Relaxed point defects in ZrNi4Sb2 (P42/mnm)

Each is one defect in a periodic cell, named by the atoms that it adds and removes. Nearby atoms may have rearranged, and its site needn't be the most stable one. Unless it was free, the lattice is the bulk crystal's, which may come from another functional.

One interstitial C atom (CNi32Sb16Zr8), relaxed in LDA with the lattice free:
57
Lattice="-7.2016 -7.1134 0 -7.1932 7.1052 0 0.0042 7.1093 -8.0494" pbc="T T T"
Sb -5.072 2.145 -8.037
Ni -8.232 2.789 -7.961
Ni -6.368 4.311 -8.03
Ni -6.329 11.399 -7.999
Ni -8.29 9.94 -7.879
Sb -8.652 1.27 -6.037
Ni -6.465 2.555 -6.037
Zr -10.571 3.389 -6.037
Zr -3.308 3.482 -6.037
Ni -7.942 4.507 -6.037
Ni -0.67 4.96 -6.037
Sb -12.688 5.549 -6.037
Sb -5.569 5.497 -6.037
Ni -10.204 5.982 -6.037
Ni -2.933 6.288 -6.037
Ni -11.711 7.878 -6.037
Ni -4.721 7.855 -6.037
Sb -8.84 8.034 -6.037
Ni -6.535 9.64 -6.037
C -8.266 10.272 -6.037
Ni -1.097 2.834 -4.194
Ni -8.232 2.789 -4.113
Ni -13.531 4.285 -4.074
Zr -7.015 0.052 -3.978
Ni -10.026 0.913 -4.01
Sb -12.231 2.119 -4.022
Sb -5.072 2.145 -4.037
Ni -6.368 4.311 -4.044
Sb -9.164 5.121 -3.993
Sb -2.035 5.256 -3.989
Ni -4.392 6.155 -3.958
Zr -7.024 7.168 -3.967
Ni -2.864 1.008 -3.949
Ni -11.531 6.162 -3.926
Ni -7.999 -2.706 -2.06
Ni -2.668 -0.668 -2.056
Ni -6.397 -4.488 -2.028
Sb -5.688 -1.643 -2.024
Ni -9.865 -0.672 -1.968
Ni -11.848 0.712 -2.004
Ni -4.651 0.716 -2.019
Sb -8.641 1.545 -2.014
Sb -1.443 1.549 -2.01
Ni -6.393 2.621 -1.996
Zr -10.689 3.564 -1.986
Zr -3.492 3.568 -2.038
Ni -7.994 4.404 -1.964
Sb -5.684 5.466 -2
Ni -4.396 -0.955 -0.066
Ni -11.536 -0.947 -0.098
Zr -7.028 0.059 -0.057
Ni -10.062 1.004 -0.074
Sb -9.168 -1.988 -0.03
Sb -2.039 -1.853 -0.035
Zr -14.212 0.048 -0.046
Ni -2.828 0.917 -0.014
Sb -5.033 2.123 -0.002
